Relaxed crystal structures

NaFe(SO4)F (C2/c), relaxed in r2SCAN+U:
{"group": "C2/c", "cell": {"a": 6.647, "b": 8.715, "c": 7.199, "beta": 113.37}, "sites": [["Na", "4e", 0, 0.8388, 0.25], ["Fe", "4b", 0, 0.5, 0], ["S", "4e", 0, 0.1814, 0.25], ["F", "4e", 0, 0.5881, 0.25], ["O", "8f", 0.1615, 0.0809, 0.4032], ["O", "8f", 0.1108, 0.2791, 0.1496]]}

K2Fe(SO4)F2 (P21/m), relaxed in r2SCAN+U:
{"group": "P2_1/m", "cell": {"a": 7.094, "b": 5.872, "c": 7.37, "beta": 96.52}, "sites": [["K", "2e", 0.5097, 0.25, 0.8486], ["K", "2e", 0.801, 0.25, 0.4272], ["Fe", "2a", 0, 0, 0], ["S", "2e", 0.2889, 0.25, 0.3153], ["F", "2e", 0.1455, 0.25, 0.8835], ["F", "2e", 0.8199, 0.25, 0.0731], ["O", "4f", 0.1719, 0.042, 0.2653], ["O", "2e", 0.4575, 0.25, 0.2149], ["O", "2e", 0.3438, 0.25, 0.5136]]}

Cs2Fe(SO4)F2 (P21/m), relaxed in r2SCAN+U:
{"group": "P2_1/m", "cell": {"a": 7.491, "b": 6.253, "c": 7.938, "beta": 96.66}, "sites": [["Cs", "2e", 0.4993, 0.25, 0.8396], ["Cs", "2e", 0.82, 0.25, 0.4353], ["Fe", "2a", 0, 0, 0], ["S", "2e", 0.2732, 0.25, 0.2992], ["F", "2e", 0.1156, 0.25, 0.8896], ["F", "2e", 0.8362, 0.25, 0.0655], ["O", "4f", 0.1673, 0.055, 0.2428], ["O", "2e", 0.4452, 0.25, 0.2253], ["O", "2e", 0.3035, 0.25, 0.4862]]}

Cs2FeO(SO4)F (P21/m), relaxed in r2SCAN+U:
{"group": "P2_1/m", "cell": {"a": 7.713, "b": 5.954, "c": 7.951, "beta": 98.11}, "sites": [["Cs", "2e", 0.513, 0.25, 0.845], ["Cs", "2e", 0.8236, 0.25, 0.4159], ["Fe", "2a", 0, 0, 0], ["S", "2e", 0.2687, 0.25, 0.3044], ["F", "2e", 0.1397, 0.25, 0.8933], ["O", "2e", 0.8693, 0.25, 0.0511], ["O", "4f", 0.1679, 0.0446, 0.2413], ["O", "2e", 0.4397, 0.25, 0.2418], ["O", "2e", 0.2892, 0.25, 0.4912]]}

K2Fe(SO4)F2 (P-1), relaxed in r2SCAN+U:
{"group": "P-1", "cell": {"a": 5.758, "b": 6.524, "c": 8.72, "alpha": 80.31, "beta": 89.06, "gamma": 86.33}, "sites": [["K", "2i", 0.222, 0.5776, 0.8595], ["K", "2i", 0.256, 0.2102, 0.5209], ["Fe", "1a", 0, 0, 0], ["Fe", "1d", 0.5, 0, 0], ["S", "2i", 0.2582, 0.6907, 0.294], ["O", "2i", 0.0526, 0.5675, 0.3225], ["O", "2i", 0.2469, 0.8622, 0.3841], ["O", "2i", 0.2603, 0.7818, 0.1197], ["O", "2i", 0.4728, 0.5576, 0.3251], ["F", "2i", 0.2049, 0.2154, 0.0495], ["F", "2i", 0.2806, 0.9794, 0.8294]]}

Rb2Fe(SO4)F2 (P21/m), relaxed in r2SCAN+U:
{"group": "P2_1/m", "cell": {"a": 7.296, "b": 5.97, "c": 7.643, "beta": 96.62}, "sites": [["Rb", "2e", 0.5053, 0.25, 0.8443], ["Rb", "2e", 0.8149, 0.25, 0.4314], ["Fe", "2a", 0, 0, 0], ["S", "2e", 0.2803, 0.25, 0.3086], ["F", "2e", 0.1355, 0.25, 0.8863], ["F", "2e", 0.825, 0.25, 0.0717], ["O", "4f", 0.1704, 0.0454, 0.2523], ["O", "2e", 0.4537, 0.25, 0.2265], ["O", "2e", 0.3164, 0.25, 0.5022]]}

Rb2Fe(SO4)F2 (P-1), relaxed in r2SCAN+U:
{"group": "P-1", "cell": {"a": 6.544, "b": 5.914, "c": 9.632, "alpha": 79.06, "beta": 85.98, "gamma": 90.88}, "sites": [["Rb", "2i", 0.4937, 0.7392, 0.1412], ["Rb", "2i", 0.7708, 0.3015, 0.4313], ["Fe", "2i", 0.0389, 0.2353, 0.0617], ["S", "2i", 0.2841, 0.1958, 0.2938], ["F", "2i", 0.1894, 0.9524, -0.0166], ["F", "2i", 0.8891, 0.5122, 0.1218], ["O", "2i", 0.3249, 0.2995, 0.138], ["O", "2i", 0.0813, 0.0735, 0.304], ["O", "2i", 0.445, 0.034, 0.3393], ["O", "2i", 0.2785, 0.3825, 0.3759]]}

Rb2Fe(SO4)F2 (P21), relaxed in r2SCAN+U:
{"group": "P2_1", "cell": {"a": 6.959, "b": 7.145, "c": 7.191, "beta": 101.72}, "sites": [["Rb", "2a", 0.8395, 0.25, 0.4944], ["Rb", "2a", 0.4762, 0.2429, 0.8225], ["Fe", "2a", 0.0188, 0.0294, 0.9773], ["S", "2a", 0.3064, 0.2625, 0.256], ["F", "2a", 0.8752, 0.2807, 0.9002], ["F", "2a", 0.1286, 0.0381, 0.7521], ["O", "2a", 0.1293, 0.1399, 0.2494], ["O", "2a", 0.2585, 0.4007, 0.0955], ["O", "2a", 0.4732, 0.149, 0.2253], ["O", "2a", 0.3497, 0.3631, 0.4374]]}

Cs2Fe(SO4)F2 (P21), relaxed in r2SCAN+U:
{"group": "P2_1", "cell": {"a": 7.292, "b": 7.342, "c": 7.52, "beta": 102.41}, "sites": [["Cs", "2a", 0.852, 0.25, 0.5017], ["Cs", "2a", 0.487, 0.2666, 0.8489], ["Fe", "2a", 0.0229, 0.0223, 0.9752], ["S", "2a", 0.2803, 0.2609, 0.2739], ["F", "2a", 0.8968, 0.2739, 0.9055], ["F", "2a", 0.1575, 0.0265, 0.7828], ["O", "2a", 0.1201, 0.1271, 0.2362], ["O", "2a", 0.243, 0.4075, 0.131], ["O", "2a", 0.4554, 0.1683, 0.2604], ["O", "2a", 0.2889, 0.3408, 0.4541]]}

Cs2Fe(SO4)F2 (P-1), relaxed in r2SCAN+U:
{"group": "P-1", "cell": {"a": 6.909, "b": 6.024, "c": 10.017, "alpha": 79.66, "beta": 87.75, "gamma": 91.09}, "sites": [["Cs", "2i", 0.4888, 0.735, 0.1409], ["Cs", "2i", 0.7765, 0.3047, 0.4258], ["Fe", "2i", 0.0413, 0.2372, 0.0545], ["S", "2i", 0.2666, 0.1868, 0.293], ["F", "2i", 0.1786, 0.9537, 0.977], ["F", "2i", 0.8862, 0.5055, 0.1097], ["O", "2i", 0.3021, 0.2832, 0.1428], ["O", "2i", 0.0825, 0.0531, 0.3017], ["O", "2i", 0.4289, 0.0433, 0.34], ["O", "2i", 0.2511, 0.3748, 0.3684]]}
